Relaxed structures: Cm AlGa3N4(010) [wurtzite (11-20)] on Fd-3m Ca2Ta2O7(100)

2 cells of AlGa3N4(010) on 2 of Ca2Ta2O7(100), with [101] along [001]; the film is strained by +1.3% and −4.9% in the plane and +1.7% along its normal. The learned potential PET-MAD placed the film on the substrate, for up to three pairs of terminations. DFT then relaxed up to 6 Å on each side of the interface, with the rest of the substrate held and the rest of the film rigid, and the same atoms of each slab alone.

The interface (24 Al, 28 Ca, 72 Ga, 96 N, 98 O and 28 Ta atoms), relaxed in r2SCAN+rVV10:
346
Lattice="7.3624 7.3624 0 -7.3624 7.3624 0 0 0 53.76" pbc="T T F"
O -1.164 1.762 7.33
O -1.164 9.124 7.33
Ta -0.045 1.799 8.742
Ca -3.32 9.028 8.651
Ca 4.042 9.028 8.651
Ta -0.045 9.161 8.742
O 0.443 3.461 9.215
O 0.443 10.823 9.215
O -5.906 7.99 9.276
O 1.456 7.99 9.276
O -1.252 5.891 9.829
O -1.252 13.253 9.829
O -3.66 10.635 9.883
O 3.702 10.635 9.883
O -1.382 1.492 10.001
O -1.382 8.855 10.001
O -3.598 7.368 10.374
O 3.764 7.368 10.374
Ca -1.735 3.789 10.916
Ca -1.735 11.152 10.916
Ta -1.717 7.126 11.015
Ta 5.646 7.126 11.015
Ca 1.924 3.752 11.07
Ta -5.381 7.48 11.104
Ta 1.981 7.48 11.104
Ca 1.924 11.115 11.07
O -7.229 7.338 11.751
O 0.133 7.338 11.751
O -5.025 5.907 12.159
O 2.337 5.907 12.159
O -5.106 8.913 12.23
O 2.256 8.913 12.23
O 0.037 3.694 12.356
O -2.198 5.869 12.402
O 5.164 5.869 12.402
O 0.037 11.056 12.356
O -2.213 8.705 12.455
O 5.15 8.705 12.455
O -3.694 3.697 12.972
O 3.668 3.697 12.972
Ca -0.01 1.842 13.614
Ta -3.573 9.22 13.614
Ca -0.01 9.204 13.614
Ta 3.79 9.22 13.614
Ta -3.67 5.524 13.667
Ca -0.008 5.497 13.666
Ta 3.693 5.524 13.667
Ca -0.008 12.86 13.666
O -3.681 7.362 14.345
O 3.681 7.362 14.345
O 0 0 14.94
O -2.261 2.261 14.94
O 2.261 2.261 14.94
O -5.101 5.101 14.94
O -2.261 5.101 14.94
O 2.261 5.101 14.94
O 5.101 5.101 14.94
O 0 7.362 14.94
O -2.261 9.624 14.94
O 2.261 9.624 14.94
O 0 3.681 15.535
O 0 11.044 15.535
Ta -1.841 3.681 16.242
Ta 1.841 3.681 16.242
Ca -5.522 7.362 16.242
Ca -1.841 7.362 16.242
Ca 1.841 7.362 16.242
Ca 5.522 7.362 16.242
Ta -1.841 11.044 16.242
Ta 1.841 11.044 16.242
O -3.681 3.681 16.948
O 3.681 3.681 16.948
O -1.42 2.261 17.543
O 1.42 2.261 17.543
O -1.42 5.101 17.543
O 1.42 5.101 17.543
O -3.681 7.362 17.543
O 3.681 7.362 17.543
O -1.42 9.624 17.543
O 1.42 9.624 17.543
O -1.42 12.463 17.543
O 1.42 12.463 17.543
O 0 0 18.138
O 0 7.362 18.138
Ta 0 1.841 18.845
Ca -3.681 5.522 18.845
Ta 0 5.522 18.845
Ca 3.681 5.522 18.845
Ca -3.681 9.203 18.845
Ta 0 9.203 18.845
Ca 3.681 9.203 18.845
Ta 0 12.884 18.845
O 0 3.681 19.551
O 0 11.044 19.551
O -1.42 1.42 20.146
O 1.42 1.42 20.146
O -3.681 3.681 20.146
O 3.681 3.681 20.146
O -5.942 5.943 20.146
O -1.42 5.942 20.146
O 1.42 5.943 20.146
O 5.943 5.943 20.146
O -1.42 8.782 20.146
O 1.42 8.782 20.146
O -3.681 7.362 20.741
O 3.681 7.362 20.741
Ca -1.835 3.729 21.438
Ta -1.855 7.345 21.431
Ta 5.509 7.348 21.432
Ca -1.838 11.094 21.437
Ca 1.861 3.716 21.46
Ta -5.515 7.258 21.473
Ta 1.846 7.259 21.465
Ca 1.861 11.091 21.462
O -0.009 0.01 22.106
O -0.008 7.373 22.1
O -5.05 5.939 22.714
O -2.223 5.912 22.689
O 2.308 5.939 22.71
O 5.136 5.914 22.692
O 0.016 3.712 22.757
O -5.209 8.837 22.81
O 2.151 8.843 22.797
O 0.015 11.085 22.763
O 5.144 8.749 22.877
O -2.217 8.751 22.874
O -3.599 3.609 23.292
O -3.6 10.971 23.283
Ca -0.068 1.755 23.817
Ca -0.068 9.113 23.792
Ca -0.029 5.6 24.028
Ta -3.79 9.142 23.959
Ta 3.561 9.143 23.952
Ca -0.047 12.969 24.037
Ta -3.425 5.404 24.188
Ta 3.92 5.404 24.176
O -3.646 7.336 24.687
O 3.702 7.337 24.681
O -6.942 7.473 25.037
O 0.398 7.479 25.029
O -2.046 4.972 25.238
O -2.076 12.343 25.248
O 2.344 4.93 25.278
O 2.385 12.296 25.312
O -4.347 9.741 25.702
O 2.954 9.727 25.686
Ca -5.358 7.252 26.331
Ca 1.986 7.268 26.318
Ta 1.976 3.77 26.826
Ta 1.96 11.118 26.84
O 0.662 2.527 27.11
O 0.669 9.854 27.217
O 1.049 12.683 27.337
O 1.08 5.338 27.357
N 3 3.736 28.571
N 2.976 11.078 28.565
Ga 0.49 1.389 28.665
Ga -0.138 5.731 28.699
N -0.75 7.498 28.702
N 6.507 7.458 28.654
N -5.071 7.974 28.708
N 2.291 8.012 28.673
Al 0.544 8.781 28.677
N -1.377 11.67 28.741
Ga -0.15 13.079 28.695
N -1.338 4.284 28.797
Ga -2.982 4.969 28.925
Ga -3.804 9.281 28.9
Ga 3.59 9.28 28.906
Al 4.373 4.936 28.951
N 0.473 2.484 30.291
Al -1.208 3.274 30.312
Ga 1.8 3.869 30.313
N 1.038 5.579 30.297
N 4.132 6.113 30.335
N -3.254 6.205 30.314
Al -4.963 6.947 30.27
Ga 2.39 6.94 30.262
Ga -1.781 7.541 30.256
Ga 5.544 7.516 30.261
N -2.619 9.272 30.335
N 4.784 9.3 30.337
N 0.509 9.788 30.305
Ga -1.214 10.634 30.294
Ga 1.78 11.233 30.301
N 1.069 12.977 30.282
Ga 0.591 1.407 31.904
N 2.929 3.767 31.885
N -1.356 4.256 31.939
Ga -3.082 5.105 31.93
Al 4.29 5.104 31.94
Ga -0.014 5.69 31.907
N 6.555 7.421 31.915
N -0.76 7.458 31.92
N -5.042 7.928 31.912
N 2.303 8.003 31.909
Al 0.609 8.778 31.907
Ga -3.703 9.35 31.938
Ga 3.685 9.366 31.942
N 2.886 11.107 31.879
N -1.379 11.688 31.935
Ga 0.012 13.057 31.907
N 0.467 2.48 33.515
Al -1.228 3.258 33.526
Ga 1.851 3.853 33.513
N 1.041 5.578 33.517
N 4.162 6.098 33.529
N -3.222 6.17 33.524
Al -4.92 6.939 33.518
Ga 2.427 6.935 33.513
Ga -1.824 7.534 33.517
Ga 5.51 7.522 33.519
N -2.638 9.262 33.524
N 4.77 9.295 33.525
N 0.492 9.774 33.517
Ga -1.241 10.614 33.521
Ga 1.827 11.207 33.511
N 1.087 12.973 33.518
Ga 0.602 1.409 35.124
N 2.923 3.774 35.124
N -1.349 4.253 35.124
Ga -3.079 5.09 35.124
Al 4.29 5.099 35.124
Ga -0.012 5.688 35.124
N 6.564 7.421 35.124
N -0.758 7.455 35.124
N -5.03 7.934 35.124
N 2.303 7.998 35.124
Al 0.609 8.78 35.124
Ga -3.693 9.369 35.124
Ga 3.691 9.371 35.124
N 2.883 11.102 35.124
N -1.379 11.68 35.124
Ga 0.01 13.052 35.124
N 0.462 2.477 36.731
Al -1.231 3.258 36.731
Ga 1.851 3.849 36.731
N 1.042 5.58 36.731
N 4.173 6.094 36.731
N -3.219 6.158 36.731
Al -4.913 6.939 36.731
Ga 2.442 6.931 36.731
Ga -1.831 7.531 36.731
Ga 5.51 7.528 36.731
N -2.639 9.261 36.731
N 4.764 9.295 36.731
N 0.492 9.775 36.731
Ga -1.239 10.612 36.731
Ga 1.828 11.209 36.731
N 1.082 12.976 36.731
Ga 0.602 1.409 38.338
N 2.923 3.774 38.338
N -1.349 4.253 38.338
Ga -3.079 5.09 38.338
Al 4.29 5.099 38.338
Ga -0.012 5.688 38.338
N 6.564 7.421 38.338
N -0.758 7.455 38.338
N -5.03 7.934 38.338
N 2.303 7.998 38.338
Al 0.609 8.78 38.338
Ga -3.693 9.369 38.338
Ga 3.691 9.371 38.338
N 2.883 11.102 38.338
N -1.379 11.68 38.338
Ga 0.01 13.052 38.338
N 0.462 2.477 39.945
Al -1.231 3.258 39.945
Ga 1.851 3.849 39.945
N 1.042 5.58 39.945
N 4.173 6.094 39.945
N -3.219 6.158 39.945
Al -4.913 6.939 39.945
Ga 2.442 6.931 39.945
Ga -1.831 7.531 39.945
Ga 5.51 7.528 39.945
N -2.639 9.261 39.945
N 4.764 9.295 39.945
N 0.492 9.775 39.945
Ga -1.239 10.612 39.945
Ga 1.828 11.209 39.945
N 1.082 12.976 39.945
Ga 0.602 1.409 41.553
N 2.923 3.774 41.552
N -1.349 4.253 41.552
Ga -3.079 5.09 41.553
Al 4.29 5.099 41.552
Ga -0.012 5.688 41.552
N 6.564 7.421 41.552
N -0.758 7.455 41.552
N -5.03 7.934 41.552
N 2.303 7.998 41.552
Al 0.609 8.78 41.552
Ga -3.693 9.369 41.552
Ga 3.691 9.371 41.552
N 2.883 11.102 41.552
N -1.379 11.68 41.552
Ga 0.01 13.052 41.552
Al -1.233 3.249 43.135
Ga 1.841 3.852 43.14
Al -4.914 6.93 43.135
Ga 2.437 6.926 43.138
Ga -1.841 7.533 43.14
Ga 5.503 7.526 43.142
Ga -1.244 10.607 43.138
Ga 1.821 11.207 43.142
N 0.464 2.473 43.158
N 1.03 5.584 43.171
N 4.169 6.085 43.154
N -3.217 6.154 43.158
N -2.651 9.265 43.171
N 4.757 9.294 43.162
N 0.488 9.767 43.154
N 1.076 12.975 43.162
N -1.35 4.261 44.746
N -5.031 7.942 44.746
Ga 0.606 1.407 44.797
N 2.925 3.783 44.771
Ga -3.075 5.088 44.797
Al 4.302 5.095 44.778
Ga -0.025 5.7 44.809
N 6.569 7.425 44.767
N -0.757 7.464 44.771
N 2.302 8.006 44.759
Al 0.621 8.776 44.778
Ga -3.706 9.382 44.809
Ga 3.685 9.387 44.804
N 2.887 11.106 44.767
N -1.379 11.687 44.759
Ga 0.004 13.069 44.804
Al -1.202 3.06 46.149
Al -4.884 6.741 46.149
Ga 1.64 3.88 46.183
Ga 2.444 6.724 46.17
Ga -2.041 7.561 46.183
Ga 5.297 7.567 46.186
Ga -1.237 10.406 46.17
Ga 1.616 11.248 46.186
N 4.184 6.119 46.325
N 0.503 9.8 46.325
N 0.485 2.477 46.385
N 1.01 5.607 46.432
N -3.196 6.158 46.385
N -2.672 9.288 46.432
N 4.772 9.321 46.384
N 1.091 13.002 46.384

The strained slab of Cm AlGa3N4(010) [wurtzite (11-20)] alone (24 Al, 72 Ga and 96 N atoms), relaxed in r2SCAN+rVV10:
192
Lattice="7.3624 7.3624 0 -7.3624 7.3624 0 0 0 32" pbc="T T F"
N 2.939 3.796 7.144
N 6.543 7.44 7.099
N -0.742 7.478 7.144
N 2.862 11.121 7.099
N -1.337 4.284 7.21
N -5.018 7.966 7.21
N 2.334 7.995 7.151
N -1.347 11.676 7.151
Ga 0.607 1.21 7.35
Ga -3.075 4.891 7.35
Ga -0.208 5.724 7.334
Ga -3.889 9.405 7.334
Ga 3.499 9.396 7.333
Ga -0.182 13.077 7.333
Al 4.331 4.897 7.378
Al 0.649 8.578 7.378
Ga 1.856 3.863 8.724
Ga 2.46 6.924 8.736
Ga -1.825 7.544 8.724
Ga 5.513 7.537 8.721
Ga -1.221 10.605 8.736
Ga 1.832 11.218 8.721
N 0.472 2.486 8.773
Al -1.212 3.254 8.752
N 1.058 5.584 8.765
N 4.184 6.097 8.791
N -3.209 6.168 8.773
Al -4.894 6.935 8.752
N -2.623 9.265 8.765
N 4.777 9.298 8.76
N 0.503 9.778 8.791
N 1.096 12.979 8.76
Ga 0.606 1.404 10.393
N 2.928 3.77 10.373
N -1.343 4.242 10.386
Ga -3.075 5.085 10.393
Al 4.301 5.088 10.4
Ga -0.009 5.681 10.386
N 6.564 7.42 10.366
N -0.753 7.452 10.372
N -5.024 7.923 10.386
N 2.318 7.993 10.379
Al 0.62 8.769 10.4
Ga -3.691 9.362 10.386
Ga 3.697 9.372 10.389
N 2.882 11.102 10.366
N -1.364 11.675 10.379
Ga 0.016 13.053 10.389
N 0.474 2.479 11.988
Al -1.222 3.253 11.986
Ga 1.863 3.849 11.978
N 1.051 5.576 11.984
N 4.179 6.091 11.991
N -3.207 6.16 11.988
Al -4.903 6.934 11.986
Ga 2.445 6.928 11.981
Ga -1.818 7.53 11.978
Ga 5.52 7.52 11.979
N -2.63 9.257 11.984
N 4.777 9.29 11.985
N 0.498 9.772 11.991
Ga -1.236 10.609 11.981
Ga 1.838 11.201 11.979
N 1.096 12.972 11.985
Ga 0.611 1.405 13.589
N 2.932 3.769 13.588
N -1.34 4.249 13.589
Ga -3.07 5.086 13.589
Al 4.299 5.094 13.589
Ga -0.003 5.683 13.588
N 6.573 7.416 13.588
N -0.749 7.45 13.588
N -5.021 7.93 13.589
N 2.312 7.994 13.589
Al 0.618 8.776 13.589
Ga -3.685 9.365 13.588
Ga 3.7 9.367 13.589
N 2.892 11.098 13.588
N -1.37 11.675 13.589
Ga 0.019 13.048 13.589
N 0.471 2.472 15.196
Al -1.222 3.254 15.196
Ga 1.86 3.845 15.196
N 1.051 5.576 15.195
N 4.182 6.09 15.196
N -3.21 6.154 15.196
Al -4.904 6.935 15.196
Ga 2.451 6.926 15.196
Ga -1.822 7.526 15.196
Ga 5.519 7.524 15.195
N -2.63 9.257 15.195
N 4.773 9.291 15.195
N 0.501 9.771 15.196
Ga -1.23 10.608 15.196
Ga 1.837 11.205 15.195
N 1.091 12.972 15.195
Ga 0.611 1.405 16.803
N 2.932 3.769 16.802
N -1.34 4.249 16.803
Ga -3.07 5.086 16.803
Al 4.299 5.094 16.803
Ga -0.003 5.683 16.802
N 6.573 7.416 16.802
N -0.749 7.45 16.802
N -5.021 7.93 16.803
N 2.312 7.994 16.803
Al 0.618 8.776 16.803
Ga -3.685 9.365 16.802
Ga 3.7 9.367 16.803
N 2.892 11.098 16.802
N -1.37 11.675 16.803
Ga 0.019 13.048 16.803
N 0.471 2.472 18.41
Al -1.222 3.254 18.41
Ga 1.86 3.845 18.41
N 1.051 5.576 18.409
N 4.182 6.09 18.41
N -3.21 6.154 18.41
Al -4.904 6.935 18.41
Ga 2.451 6.926 18.41
Ga -1.822 7.526 18.41
Ga 5.519 7.524 18.409
N -2.63 9.257 18.409
N 4.773 9.291 18.41
N 0.501 9.771 18.41
Ga -1.23 10.608 18.41
Ga 1.837 11.205 18.409
N 1.091 12.972 18.41
Ga 0.611 1.405 20.017
N 2.932 3.769 20.017
N -1.34 4.249 20.017
Ga -3.07 5.086 20.017
Al 4.299 5.094 20.017
Ga -0.003 5.683 20.016
N 6.573 7.416 20.017
N -0.749 7.45 20.017
N -5.021 7.93 20.017
N 2.312 7.994 20.017
Al 0.618 8.776 20.017
Ga -3.685 9.365 20.016
Ga 3.7 9.367 20.017
N 2.892 11.098 20.017
N -1.37 11.675 20.017
Ga 0.019 13.048 20.017
N 0.473 2.469 21.622
Al -1.224 3.245 21.6
Ga 1.85 3.848 21.604
N 1.039 5.58 21.635
N -3.208 6.15 21.622
N 4.178 6.081 21.618
Al -4.905 6.926 21.6
Ga 2.446 6.922 21.603
Ga -1.832 7.529 21.604
Ga 5.512 7.522 21.607
N -2.642 9.261 21.635
N 4.766 9.29 21.626
N 0.497 9.762 21.618
Ga -1.235 10.603 21.603
Ga 1.83 11.203 21.607
N 1.085 12.971 21.626
N 2.933 3.779 23.235
N -1.341 4.257 23.21
Al 4.311 5.09 23.242
N 6.577 7.42 23.231
N -0.748 7.46 23.235
N -5.022 7.938 23.21
N 2.311 8.002 23.224
Al 0.63 8.772 23.242
N 2.896 11.102 23.231
N -1.37 11.683 23.224
Ga 0.615 1.402 23.262
Ga -3.066 5.083 23.262
Ga -0.016 5.696 23.273
Ga -3.697 9.377 23.273
Ga 3.694 9.383 23.269
Ga 0.013 13.064 23.269
Al -1.193 3.055 24.613
Ga 1.649 3.876 24.647
Al -4.875 6.737 24.613
Ga 2.453 6.72 24.634
Ga -2.032 7.557 24.647
Ga -1.228 10.401 24.634
Ga 5.306 7.563 24.651
Ga 1.625 11.244 24.651
N 0.494 2.473 24.85
N 4.193 6.114 24.79
N -3.187 6.154 24.85
N 4.781 9.317 24.849
N 0.512 9.796 24.79
N 1.1 12.998 24.849
N 1.019 5.603 24.897
N -2.663 9.284 24.897
